Relaxed structures from a DFT study of a vacancy of O next to interstitial H in SiO2 (P3221)

They can include metastable forms and reference structures, such as a clean host or a free molecule. Learned potentials proposed many of the starting structures, and made any amorphous part.

A periodic cell (HO95Si48, charge +1), relaxed in HSE06:
144
Lattice="-12.4556 4.3147 0 -2.4911 -12.9442 0 7.4733 4.3147 10.9336" pbc="T T T"
Si -13.598 -6.367 -0.001
Si -11.108 -2.08 0.015
Si -1.134 -2.063 0.041
Si -8.609 2.218 0.004
O -2.242 -6.293 0.45
O -4.727 -10.445 0.648
O -12.178 2.788 0.562
O -12.188 -6.087 0.718
O -7.206 -6.144 0.668
O -4.564 -1.987 0.663
O -9.66 -1.853 0.683
O -7.249 2.495 0.809
O -2.231 -11.143 1.1
O -4.721 -6.867 1.098
O -9.697 -6.845 1.112
O -9.765 1.772 1.054
O -4.727 1.825 1.13
O -7.123 -2.483 1.157
O -12.2 -2.41 1.165
O -1.97 -2.664 1.489
Si -1.249 -6.526 1.692
Si -11.154 2.213 1.695
Si -3.652 -10.829 1.784
Si -6.144 -6.577 1.799
Si -11.108 -6.546 1.824
Si -8.584 -2.252 1.82
Si -3.641 -2.258 1.937
Si -6.131 2.061 1.887
O 0.492 -3.397 2.259
O -11.596 -7.897 2.552
O -6.632 -7.902 2.568
O -1.66 -7.774 2.602
O -1.387 -5.165 2.589
O -9.043 -3.607 2.555
O -6.543 0.683 2.623
O -1.641 0.785 2.565
O -4.035 -3.601 2.691
Si -1.023 -3.632 2.703
O -3.526 -9.618 2.834
O -10.962 -5.371 2.913
O -5.983 -5.37 2.86
O -8.5 -1.052 2.893
O -3.502 -0.993 2.891
O 1.465 -1.047 2.88
O -5.998 3.232 2.984
Si -2.62 -8.559 3.636
Si -10.043 -4.269 3.637
Si -10.068 4.359 3.639
Si -7.586 -8.577 3.68
Si -5.105 -4.325 3.694
Si -7.57 0.006 3.672
Si -2.614 0.136 3.664
O -1.376 -3.023 4.118
O -8.551 -7.469 4.34
O -6.052 -3.188 4.311
O -11.003 -3.149 4.282
O -8.514 1.14 4.317
O 1.403 1.121 4.312
O -3.582 1.218 4.34
O -3.603 -7.52 4.371
O -1.709 -9.307 4.732
O -9.166 -4.957 4.804
O -1.73 -0.562 4.819
O -9.181 3.639 4.772
O -4.185 3.714 4.843
H 1.042 -5.072 4.924
O -4.252 -5.031 4.854
O -6.758 -0.735 4.854
Si -1.291 -2.001 5.392
Si 1.259 2.271 5.435
Si -3.739 -6.406 5.526
Si 1.341 -6.392 5.488
Si -8.689 -6.336 5.48
Si -6.213 -2.106 5.501
Si -8.686 2.268 5.457
Si -3.715 2.33 5.515
O 0.193 -1.937 5.995
O 2.688 2.521 6.134
O -7.264 -6.084 6.191
O -2.317 -6.135 6.218
O -4.787 -1.81 6.187
O -7.291 2.542 6.212
O -2.299 2.563 6.244
O -9.713 -2.024 6.281
O 0.187 -6.845 6.521
O 2.677 -2.561 6.525
O -2.295 -2.522 6.528
O 0.19 1.788 6.541
O -4.8 -6.897 6.634
O -7.215 -2.709 6.61
O -4.795 1.818 6.597
O -7.269 6.13 6.59
Si 1.234 -2.299 7.186
Si -6.22 -6.569 7.317
Si -1.203 -6.605 7.285
Si -3.701 -2.277 7.285
Si -6.22 2.049 7.312
Si -1.201 2.049 7.311
Si 3.739 2.046 7.254
Si -8.616 -2.462 7.366
O 0.764 -3.641 7.935
O 3.263 0.67 7.94
O -1.637 -7.99 7.983
O -4.148 -3.658 7.976
O -6.705 0.668 7.98
O -1.707 0.682 7.993
O -4.282 5.044 8.031
O 3.391 -8.115 8.165
O 1.328 -1.086 8.252
O 4.006 -5.591 8.433
O -1.058 -5.466 8.418
O -6.048 -5.423 8.438
O -3.545 -1.136 8.412
O 3.829 3.192 8.391
O -0.983 3.148 8.473
O -6.078 3.18 8.463
Si 2.32 -0.07 9.018
Si -5.062 -4.342 9.115
Si -0.13 -4.335 9.086
Si -7.596 -0.09 9.09
Si -2.614 -0.029 9.122
Si -0.015 4.249 9.139
Si 2.27 -8.704 9.166
Si -5.112 4.26 9.153
O 3.791 -3.392 9.745
O 1.383 -7.532 9.804
O -5.967 -3.228 9.842
O -1.066 -3.235 9.795
O 1.445 1.013 9.831
O -3.564 1.04 9.869
O -0.936 5.337 9.885
O -6.037 5.309 10.003
O 3.257 -0.843 10.078
O -4.101 -5.067 10.192
O 0.829 -4.999 10.202
O -6.613 -0.691 10.223
O -1.648 -0.712 10.215
O -4.09 3.587 10.194
O 0.992 3.566 10.213
O 5.466 3.446 10.414
Si 3.738 -2.192 10.809
Si 1.299 -6.36 10.917
Si -1.169 -2.079 10.915
Si 1.408 2.186 10.928

A periodic cell (HO95Si48, charge -1), relaxed in HSE06:
144
Lattice="-12.4556 4.3147 0 -2.4911 -12.9442 0 7.4733 4.3147 10.9336" pbc="T T T"
Si -6.183 -10.673 0.005
Si -3.663 -6.412 0.016
Si -11.207 -2.092 0.049
Si -6.144 -2.085 0.016
Si -1.206 -2.057 0.035
O -12.241 -6.251 0.622
O -4.761 -10.398 0.71
O -7.249 -6.128 0.668
O -2.256 -6.139 0.739
O -9.772 -1.819 0.732
O -12.216 2.528 0.699
O -7.25 2.564 0.709
O -4.738 -1.814 0.75
O -2.283 -11.19 1.047
O -9.732 -6.865 1.096
O -4.761 -6.836 1.115
O -7.256 -2.509 1.103
O -9.719 1.827 1.137
O -4.762 1.829 1.126
O -12.251 -2.595 1.183
O -2.232 -2.497 1.203
Si -3.672 -10.885 1.8
Si -11.17 -6.602 1.772
Si -6.192 -6.569 1.804
Si -8.674 -2.259 1.823
Si -11.148 2.086 1.822
Si -6.189 2.092 1.825
Si -1.21 -6.57 1.885
Si -3.671 -2.262 1.875
O -6.671 -7.929 2.516
O -9.135 -3.623 2.538
O -6.668 0.716 2.518
O -1.684 0.695 2.501
O -11.615 -7.937 2.552
O -4.153 -3.633 2.559
O 0.84 -3.585 2.552
O -1.76 -7.849 2.683
O -11.054 -5.389 2.833
O -3.521 -9.745 2.935
O -6.074 -5.389 2.89
O -1.051 -5.354 2.924
O -8.532 -1.09 2.926
O 1.424 -1.067 2.937
O -3.559 -1.098 2.987
O -6.049 3.231 2.958
Si -10.116 -4.329 3.609
Si -5.112 -4.343 3.65
Si -7.589 0.005 3.634
Si -2.597 0.015 3.642
Si -7.592 -8.608 3.657
Si -0.107 -4.281 3.651
Si -10.077 4.324 3.655
Si -2.693 -8.622 3.752
O -11.072 -3.223 4.296
O -6.042 -3.221 4.339
O -3.524 1.123 4.344
O -8.521 -7.51 4.362
O -1.041 -3.186 4.369
O -8.52 1.102 4.357
O 1.446 1.114 4.362
O -3.698 -7.636 4.533
O -4.19 -5.074 4.731
O -9.217 -5.025 4.741
O -6.654 -0.701 4.741
O -1.635 -0.658 4.75
O -4.148 3.63 4.748
O -1.718 -9.337 4.826
O 0.817 -5.008 4.755
O -9.155 3.614 4.771
Si 1.263 -6.4 5.434
Si -8.612 -6.335 5.481
Si -6.176 -2.067 5.452
Si -1.178 -2.021 5.474
Si 1.298 2.247 5.501
Si -8.649 2.257 5.473
Si -3.658 2.278 5.461
Si -3.836 -6.396 5.605
O -7.173 -6.042 6.099
O -9.765 -1.859 6.139
O -2.333 -6.145 6.186
O -4.761 -1.791 6.164
O 0.25 -1.772 6.178
O -7.23 2.528 6.177
O -2.233 2.521 6.171
O 2.726 2.512 6.195
O 0.178 -6.853 6.533
O -7.259 -2.531 6.554
O -2.255 -2.459 6.583
O 2.738 -2.53 6.585
O 0.24 1.741 6.612
O -4.731 1.799 6.563
O -7.214 6.123 6.58
O -4.872 -6.625 6.777
Si -1.235 -6.584 7.267
Si -3.695 -2.259 7.287
Si 1.315 -2.256 7.286
Si -8.676 -2.245 7.263
Si -1.188 2.039 7.301
Si -6.131 2.122 7.291
Si 3.829 2.068 7.291
Si -6.375 -6.216 7.6
O -1.679 -7.941 8.01
O -4.142 -3.628 7.968
O 0.821 -3.619 7.983
O -1.715 0.691 8.004
O 3.339 0.708 8.012
O 3.312 -7.868 8.066
O -6.608 0.787 8.055
O -4.01 5.17 8.245
H -7.635 -5.751 8.317
O 3.925 -5.321 8.281
O -5.951 3.334 8.323
O -1.049 -5.422 8.374
O -3.589 -1.093 8.401
O 1.466 -1.103 8.401
O -1.03 3.177 8.426
O 3.947 3.237 8.396
Si -5.161 -4.517 8.908
Si 2.378 -8.619 9.141
Si -0.124 -4.321 9.087
Si -7.553 -0.013 9.084
Si -2.65 -0.006 9.119
Si 2.419 -0.019 9.115
Si -0.091 4.279 9.128
Si -5.056 4.392 9.163
O -6.087 -3.402 9.735
O 1.413 -7.527 9.838
O -1.068 -3.217 9.779
O 3.964 -3.292 9.883
O 1.479 1.043 9.87
O -3.585 1.08 9.852
O -1.019 5.316 9.915
O -6.111 5.363 9.915
O -4.184 -5.102 10.112
O -6.627 -0.84 10.105
O 0.807 -5.002 10.214
O -1.701 -0.707 10.22
O 3.364 -0.749 10.195
O 0.896 3.575 10.192
O -4.249 3.58 10.313
O 5.738 3.626 10.302
Si -6.182 -2.22 10.82
Si -1.204 -2.075 10.907
Si -1.191 6.561 10.919

A periodic cell (HO95Si48, charge +1), relaxed in DD-r2SCAN (41.7% exact exchange):
144
Lattice="-12.2604 4.2471 0 -2.4521 -12.7414 0 7.3562 4.2471 10.7833" pbc="T T T"
Si -10.926 -2.016 0.006
Si -1.112 -2.001 0.031
O -2.166 -6.185 0.403
O -11.955 2.726 0.547
O -4.598 -10.274 0.602
O -7.041 -6.036 0.616
O -4.471 -1.936 0.612
O -9.474 -1.807 0.639
O -11.943 -5.977 0.65
O -7.076 2.467 0.738
O -2.138 -10.949 1.131
O -4.598 -6.755 1.116
O -9.494 -6.726 1.13
O -9.558 1.755 1.082
O -6.981 -2.451 1.159
O -11.973 -2.379 1.169
O -4.596 1.804 1.154
O -1.931 -2.624 1.46
Si -1.217 -6.447 1.659
Si -10.96 2.155 1.688
Si -3.577 -10.678 1.764
Si -10.923 -6.457 1.787
Si -6.034 -6.492 1.771
Si -8.444 -2.237 1.789
Si -3.587 -2.234 1.89
Si -6.018 2.015 1.852
O 0.491 -3.386 2.213
O -11.444 -7.811 2.457
O -6.554 -7.82 2.485
O -1.659 -7.703 2.518
O -8.936 -3.591 2.474
O -6.466 0.638 2.535
O -1.626 0.723 2.485
O -1.388 -5.113 2.568
O -4 -3.58 2.602
Si -1.011 -3.595 2.663
O -3.505 -9.513 2.852
O -10.828 -5.325 2.91
O -5.919 -5.327 2.866
O -8.387 -1.08 2.892
O 1.41 -1.061 2.884
O -3.474 -1.01 2.877
O -5.936 3.149 2.976
Si -7.494 -8.44 3.623
Si -2.61 -8.419 3.59
Si -9.921 -4.199 3.584
Si -5.052 -4.247 3.64
Si -7.474 0.012 3.614
Si -2.591 0.129 3.605
Si -9.935 4.303 3.582
O -1.359 -2.959 4.053
O -8.438 -7.309 4.245
O -10.861 -3.056 4.187
O -5.983 -3.09 4.212
O -8.403 1.166 4.212
O -3.536 1.236 4.241
O 1.368 1.162 4.213
O -3.571 -7.342 4.27
O -1.706 -9.104 4.717
O -9.049 3.634 4.731
O -4.202 -4.892 4.821
O -9.049 -4.835 4.768
O -6.66 -0.668 4.815
O -1.719 -0.532 4.774
O -4.138 3.695 4.799
H 0.993 -4.937 4.864
Si -1.249 -1.956 5.323
Si -3.664 -6.264 5.446
Si 1.331 -6.252 5.397
Si -8.538 -6.208 5.402
Si -6.099 -2.037 5.418
Si -8.533 2.264 5.371
Si -3.636 2.317 5.43
Si 1.26 2.272 5.363
O 0.237 -1.891 5.885
O 2.7 2.499 6.014
O -7.101 -5.973 6.062
O -2.226 -6.021 6.086
O -9.507 -1.956 6.124
O -4.658 -1.773 6.054
O -7.121 2.507 6.074
O -2.206 2.532 6.107
O 0.242 -6.724 6.474
O -7.055 -2.645 6.548
O -2.208 -2.487 6.476
O 2.684 -2.508 6.465
O -4.664 1.789 6.536
O 0.246 1.762 6.491
O -7.104 6.04 6.538
O -4.674 -6.77 6.577
Si 1.234 -2.281 7.087
Si -6.109 -6.477 7.21
Si -1.168 -6.512 7.181
Si -8.475 -2.422 7.246
Si -3.629 -2.259 7.18
Si -6.103 1.998 7.199
Si -1.164 2.002 7.203
Si 3.699 1.998 7.155
O -1.635 -7.896 7.827
O -4.115 -3.633 7.828
O 0.738 -3.628 7.784
O -6.618 0.622 7.825
O -1.698 0.637 7.837
O 3.193 0.62 7.784
O -4.233 4.929 7.868
O 3.297 -8.008 7.99
O 1.289 -1.11 8.182
O 3.906 -5.523 8.346
O -1.064 -5.413 8.341
O -3.512 -1.151 8.327
O 3.747 3.099 8.322
O -5.986 -5.37 8.359
O -6.004 3.097 8.366
O -0.997 3.072 8.383
Si 2.26 -0.058 8.892
Si 2.214 -8.557 9.034
Si -5.019 -4.262 8.988
Si -0.148 -4.261 8.959
Si -7.51 -0.076 8.956
Si -2.595 -0.02 8.988
Si -5.061 4.203 9.015
Si -0.049 4.198 9.003
O 1.343 -7.371 9.636
O 3.704 -3.278 9.562
O -1.067 -3.136 9.62
O 1.393 1.059 9.639
O -5.915 -3.125 9.662
O -3.528 1.077 9.684
O -0.96 5.315 9.69
O -5.978 5.278 9.809
O 3.184 -0.765 9.992
O -4.07 -4.926 10.094
O 0.801 -4.873 10.097
O -1.64 -0.65 10.106
O -6.546 -0.628 10.113
O -4.057 3.585 10.089
O 0.938 3.57 10.107
O 5.396 3.459 10.292
Si 3.691 -2.122 10.658
Si 1.3 -6.231 10.767
Si -6.018 -1.982 10.776
Si -1.133 -2.014 10.76
Si 1.384 2.187 10.765
Si -1.106 6.468 10.78

A periodic cell (HO95Si48, charge -1), relaxed in DD-r2SCAN (41.7% exact exchange):
144
Lattice="-12.2604 4.2471 0 -2.4521 -12.7414 0 7.3562 4.2471 10.7833" pbc="T T T"
Si -3.585 -6.277 0.008
Si -11.005 -2.032 0.049
Si -6.028 -2.027 0.013
Si -1.174 -2.005 0.029
O -4.63 -10.238 0.643
O -11.996 -6.143 0.571
O -7.078 -6.031 0.616
O -11.969 2.485 0.628
O -2.16 -6.038 0.677
O -9.556 -1.788 0.681
O -4.604 -1.786 0.694
O -7.083 2.525 0.659
O -2.191 -11.03 1.059
O -9.525 -6.753 1.113
O -4.626 -6.728 1.134
O -7.08 -2.485 1.128
O -4.632 1.807 1.146
O -12 -2.55 1.202
O -2.139 -2.441 1.235
O -9.514 1.791 1.153
Si -10.976 -6.52 1.743
Si -3.596 -10.744 1.761
Si -6.07 -6.488 1.773
Si -8.511 -2.25 1.798
Si -3.595 -2.244 1.85
Si -10.958 2.028 1.781
Si -6.07 2.044 1.799
Si -1.171 -6.488 1.851
O -6.574 -7.849 2.436
O -1.681 0.639 2.414
O -6.574 0.672 2.449
O -11.452 -7.861 2.468
O -9.009 -3.61 2.465
O -4.103 -3.614 2.485
O 0.8 -3.573 2.461
O -1.751 -7.774 2.588
O -10.902 -5.349 2.836
O -3.488 -9.64 2.918
O -5.998 -5.345 2.884
O -1.065 -5.31 2.922
O -8.406 -1.115 2.922
O 1.376 -1.094 2.92
O -5.974 3.153 2.949
O -3.532 -1.114 2.984
Si -7.487 -8.465 3.601
Si -9.982 -4.258 3.56
Si -5.054 -4.271 3.598
Si -0.133 -4.209 3.592
Si -7.486 0.008 3.584
Si -2.579 0.021 3.584
Si -9.945 4.253 3.593
Si -2.674 -8.49 3.685
O -10.922 -3.125 4.194
O -5.97 -3.125 4.236
O 1.398 1.135 4.249
O -3.486 1.156 4.238
O -8.389 -7.331 4.255
O -1.046 -3.085 4.263
O -8.409 1.123 4.258
O -3.667 -7.476 4.416
O -9.096 -4.893 4.722
O -4.147 -4.945 4.71
O 0.785 -4.879 4.718
O -6.561 -0.642 4.716
O -1.624 -0.594 4.712
O -9.035 3.597 4.735
O -4.101 3.622 4.72
O -1.711 -9.152 4.785
Si 1.26 -6.268 5.351
Si -8.461 -6.203 5.405
Si -6.06 -2.01 5.376
Si -1.134 -1.954 5.39
Si -8.496 2.247 5.394
Si 1.293 2.232 5.411
Si -3.579 2.271 5.382
Si -3.769 -6.282 5.522
O -7.026 -5.916 6.002
O -9.559 -1.814 6.004
O -4.631 -1.768 6.041
O 0.309 -1.733 6.043
O -7.061 2.497 6.044
O -2.143 2.489 6.047
O -2.261 -6.063 6.064
O 2.733 2.472 6.057
O 0.226 -6.738 6.474
O -7.096 -2.487 6.499
O 2.752 -2.488 6.534
O -2.156 -2.404 6.529
O 0.288 1.71 6.545
O -4.6 1.77 6.505
O -7.056 6.013 6.511
O -4.764 -6.549 6.705
Si -1.201 -6.508 7.163
Si -8.531 -2.234 7.155
Si -3.608 -2.239 7.184
Si 1.313 -2.243 7.181
Si -1.148 1.985 7.195
Si 3.781 2.002 7.178
Si -6.019 2.057 7.181
Si -6.263 -6.128 7.497
O -4.06 -3.611 7.822
O 0.78 -3.605 7.819
O -1.702 0.638 7.848
O 3.262 0.64 7.843
O -1.657 -7.871 7.86
O 3.217 -7.796 7.889
O -6.53 0.712 7.874
O -3.985 5.061 8.098
H -7.526 -5.666 8.205
O 3.829 -5.294 8.219
O -1.063 -5.379 8.293
O -3.554 -1.108 8.319
O 1.416 -1.133 8.328
O -1.026 3.082 8.348
O 3.856 3.127 8.314
O -5.882 3.217 8.26
Si -5.084 -4.436 8.785
Si 2.311 -8.495 9.003
Si -0.148 -4.255 8.952
Si -7.463 -0.012 8.952
Si -2.626 -0.001 8.989
Si 2.353 -0.016 8.982
Si -0.11 4.213 9
Si -5.009 4.315 9.044
O -6.002 -3.291 9.543
O -1.069 -3.127 9.605
O 1.364 -7.382 9.661
O 3.88 -3.176 9.685
O -3.543 1.11 9.676
O 1.432 1.087 9.673
O -1.027 5.291 9.716
O -6.061 5.296 9.758
O -4.144 -4.966 10.022
O -6.547 -0.772 10.014
O 0.78 -4.887 10.094
O -1.686 -0.652 10.112
O 3.284 -0.677 10.1
O 0.851 3.574 10.11
O -4.191 3.572 10.215
O 5.633 3.603 10.179
Si -6.065 -2.157 10.664
Si 1.288 -6.24 10.777
Si -1.163 -2.018 10.753
Si -1.154 6.486 10.766

A periodic cell (HO95Si48, charge +1), relaxed in r2SCAN:
144
Lattice="-12.2978 4.2601 0 -2.4596 -12.7802 0 7.3787 4.2601 10.8319" pbc="T T T"
Si -10.956 -2.008 0.004
Si -1.109 -1.997 0.023
O -2.147 -6.182 0.39
O -11.967 2.726 0.542
O -4.585 -10.293 0.586
O -11.955 -5.985 0.625
O -7.037 -6.043 0.599
O -4.473 -1.923 0.59
O -9.482 -1.796 0.621
O -7.065 2.488 0.704
O -4.585 -6.777 1.15
O -9.555 1.751 1.119
O -2.119 -10.992 1.162
O -9.499 -6.754 1.157
O -6.986 -2.472 1.184
O -11.987 -2.4 1.193
O -4.581 1.795 1.183
O -1.935 -2.641 1.463
Si -1.214 -6.481 1.669
Si -10.983 2.144 1.708
Si -3.583 -10.727 1.777
Si -10.955 -6.488 1.792
Si -6.051 -6.525 1.783
Si -8.472 -2.256 1.799
Si -3.608 -2.255 1.892
Si -6.033 2.009 1.853
O 0.512 -3.437 2.225
O -11.488 -7.867 2.439
O -6.58 -7.882 2.468
O -1.666 -7.77 2.502
O -8.98 -3.635 2.458
O -6.501 0.61 2.513
O -1.636 0.684 2.468
O -1.4 -5.157 2.619
O -4.035 -3.627 2.579
Si -1.006 -3.625 2.685
O -3.542 -9.572 2.901
O -10.894 -5.364 2.947
O -5.975 -5.37 2.915
O -8.44 -1.108 2.934
O 1.387 -1.084 2.927
O -3.517 -1.039 2.915
O -5.983 3.136 3.008
Si -7.53 -8.473 3.636
Si -2.629 -8.45 3.609
Si -9.97 -4.217 3.6
Si -7.511 0.011 3.628
Si -2.609 0.118 3.619
Si -9.976 4.316 3.598
Si -5.087 -4.264 3.659
O -1.365 -2.977 4.083
O -8.482 -7.32 4.24
O -10.919 -3.052 4.188
O -6.026 -3.084 4.215
O -8.453 1.184 4.208
O -3.564 1.248 4.238
O 1.356 1.186 4.213
O -3.6 -7.344 4.263
O -1.713 -9.102 4.767
O -9.083 -4.828 4.808
O -1.722 -0.52 4.81
O -9.077 3.673 4.773
O -4.155 3.724 4.836
O -4.214 -4.876 4.862
H 0.968 -4.94 4.898
O -6.675 -0.637 4.852
Si 1.337 -6.26 5.42
Si -8.555 -6.22 5.423
Si -6.107 -2.027 5.442
Si -1.239 -1.958 5.356
Si -8.549 2.28 5.393
Si 1.276 2.29 5.391
Si -3.661 -6.269 5.466
Si -3.637 2.328 5.45
O 0.27 -1.882 5.898
O 2.742 2.52 6.022
O -7.091 -5.982 6.062
O -2.195 -6.027 6.082
O -9.504 -1.934 6.114
O -4.638 -1.766 6.055
O -7.108 2.522 6.072
O -2.181 2.549 6.105
O 0.279 -6.762 6.538
O -2.181 -2.504 6.537
O 2.725 -2.523 6.521
O 0.281 1.757 6.548
O -4.653 -6.796 6.626
O -7.046 -2.641 6.605
O -4.645 1.777 6.587
O -7.093 6.045 6.59
Si 1.251 -2.297 7.127
Si -6.116 -6.506 7.237
Si -1.163 -6.541 7.214
Si -3.632 -2.274 7.214
Si -6.111 1.991 7.226
Si -1.159 1.998 7.234
Si 3.723 1.995 7.189
Si -8.498 -2.419 7.273
O -1.652 -7.945 7.84
O -4.134 -3.669 7.843
O 0.741 -3.669 7.8
O -6.641 0.597 7.838
O -1.706 0.611 7.845
O 3.204 0.596 7.8
O -4.24 4.912 7.871
O -8.996 -3.785 7.995
O 1.277 -1.132 8.251
O 3.88 -5.539 8.406
O -6.026 -5.405 8.417
O -1.09 -5.445 8.401
O -3.546 -1.169 8.388
O -6.04 3.09 8.417
O -1.03 3.066 8.441
O 3.747 3.091 8.383
Si 2.258 -0.05 8.938
Si -5.052 -4.271 9.028
Si -0.159 -4.274 9.002
Si -7.55 -0.066 8.999
Si -2.613 -0.017 9.026
Si -5.086 4.218 9.046
Si -0.073 4.217 9.041
Si 2.218 -8.577 9.071
O 3.695 -3.252 9.587
O -1.091 -3.125 9.641
O 1.33 -7.376 9.658
O -5.967 -3.115 9.679
O -3.56 1.105 9.7
O 1.369 1.092 9.653
O -1.001 5.356 9.703
O -6.023 5.319 9.812
O 3.189 -0.721 10.076
O -4.096 -4.905 10.169
O 0.798 -4.861 10.167
O -6.581 -0.6 10.181
O -1.649 -0.62 10.173
O -4.078 3.631 10.157
O 0.921 3.618 10.179
O 5.43 3.511 10.355
Si 3.708 -2.105 10.715
Si 1.311 -6.242 10.818
Si -6.036 -1.976 10.823
Si -1.131 -2.008 10.808
Si 1.381 2.21 10.811
Si -1.107 6.504 10.827

A periodic cell (HO95Si48, charge -1), relaxed in r2SCAN:
144
Lattice="-12.2978 4.2601 0 -2.4596 -12.7802 0 7.3787 4.2601 10.8319" pbc="T T T"
Si -3.59 -6.282 0.006
Si -6.042 -2.021 0.012
Si -1.173 -2.003 0.028
Si -11.028 -2.027 0.051
O -4.613 -10.261 0.618
O -12.003 -6.148 0.553
O -7.069 -6.04 0.599
O -2.135 -6.045 0.65
O -11.977 2.497 0.601
O -7.075 2.536 0.641
O -9.554 -1.783 0.663
O -4.59 -1.779 0.668
O -2.168 -11.077 1.091
O -9.526 -6.78 1.145
O -4.608 -6.757 1.166
O -12.006 -2.568 1.229
O -7.071 -2.508 1.159
O -9.515 1.781 1.182
O -4.614 1.8 1.174
O -2.118 -2.447 1.267
Si -3.602 -10.788 1.768
Si -11.003 -6.549 1.753
Si -6.078 -6.518 1.785
Si -8.527 -2.27 1.809
Si -10.987 2.019 1.786
Si -6.078 2.037 1.809
Si -1.168 -6.519 1.854
Si -3.602 -2.255 1.857
O -6.592 -7.903 2.429
O -11.505 0.643 2.447
O -6.592 0.643 2.442
O -1.696 0.612 2.399
O -11.491 -7.917 2.455
O -9.041 -3.652 2.456
O -4.121 -3.648 2.471
O -1.762 -7.834 2.561
O -10.96 -5.384 2.877
O -6.036 -5.378 2.923
O -3.527 -9.69 2.955
O -1.096 -5.349 2.959
O -8.45 -1.139 2.961
O -3.571 -1.13 3.019
O 1.355 -1.119 2.951
O -6.01 3.145 2.984
Si -7.521 -8.489 3.618
Si -10.026 -4.27 3.581
Si -5.079 -4.279 3.616
Si -0.151 -4.223 3.607
Si -7.518 0.008 3.604
Si -2.603 0.024 3.599
Si -9.989 4.263 3.606
Si -2.694 -8.516 3.695
O -8.437 -7.329 4.246
O -10.977 -3.114 4.194
O -6.01 -3.112 4.234
O -3.52 1.183 4.233
O 1.377 1.155 4.24
O -1.075 -3.075 4.257
O -8.458 1.145 4.254
O -3.696 -7.475 4.408
O -1.718 -9.15 4.822
O -9.133 -4.877 4.774
O -4.157 -4.922 4.755
O 0.778 -4.864 4.763
O -6.584 -0.611 4.767
O -1.635 -0.565 4.753
O -9.071 3.636 4.779
O -4.123 3.665 4.773
Si 1.271 -6.272 5.377
Si -8.483 -6.212 5.43
Si -6.07 -2.003 5.404
Si -1.13 -1.948 5.412
Si 1.302 2.249 5.429
Si -8.518 2.264 5.418
Si -3.587 2.29 5.409
Si -3.771 -6.288 5.546
O -7.023 -5.928 6.009
O -9.558 -1.799 6.004
O -4.615 -1.762 6.049
O 0.34 -1.728 6.042
O -7.057 2.515 6.048
O -2.238 -6.074 6.067
O -2.125 2.51 6.055
O 2.767 2.489 6.056
O 0.259 -6.766 6.533
O -7.09 -2.502 6.555
O 2.787 -2.507 6.588
O -2.13 -2.416 6.583
O 0.314 1.707 6.591
O -4.589 1.762 6.559
O -7.055 6.013 6.559
O -4.753 -6.582 6.754
Si -1.197 -6.539 7.197
Si -8.554 -2.252 7.186
Si -3.607 -2.254 7.219
Si 1.32 -2.261 7.212
Si -6.035 2.046 7.214
Si -1.145 1.982 7.227
Si 3.795 1.992 7.206
Si -6.28 -6.155 7.534
O -4.062 -3.649 7.838
O 0.772 -3.645 7.828
O 3.262 0.608 7.85
O -1.664 -7.927 7.873
O 3.212 -7.856 7.885
O -1.708 0.611 7.86
O -6.561 0.673 7.878
O -4.005 5.047 8.116
H -7.556 -5.695 8.232
O 3.811 -5.338 8.291
O -5.927 3.195 8.329
O -1.092 -5.415 8.358
O 1.393 -1.157 8.389
O -3.584 -1.127 8.382
O -1.051 3.071 8.41
O 3.841 3.11 8.374
Si -5.104 -4.451 8.83
Si 2.304 -8.526 9.037
Si -0.161 -4.268 8.993
Si -7.503 -0.014 8.994
Si -2.641 0 9.031
Si 2.343 -0.016 9.021
Si -0.125 4.228 9.041
Si -5.041 4.321 9.09
O -6.04 -3.279 9.564
O -1.094 -3.118 9.63
O 1.347 -7.39 9.68
O 3.866 -3.161 9.7
O -3.571 1.135 9.697
O 1.409 1.115 9.687
O -1.058 5.332 9.729
O -6.113 5.318 9.788
O -4.158 -4.943 10.103
O -6.574 -0.741 10.092
O 0.78 -4.874 10.16
O -1.691 -0.624 10.182
O 3.283 -0.645 10.172
O 0.841 3.619 10.187
O 5.653 3.639 10.235
O -4.207 3.611 10.291
Si -6.076 -2.151 10.714
Si 1.3 -6.25 10.822
Si -1.158 -2.013 10.805
Si -1.151 6.516 10.817
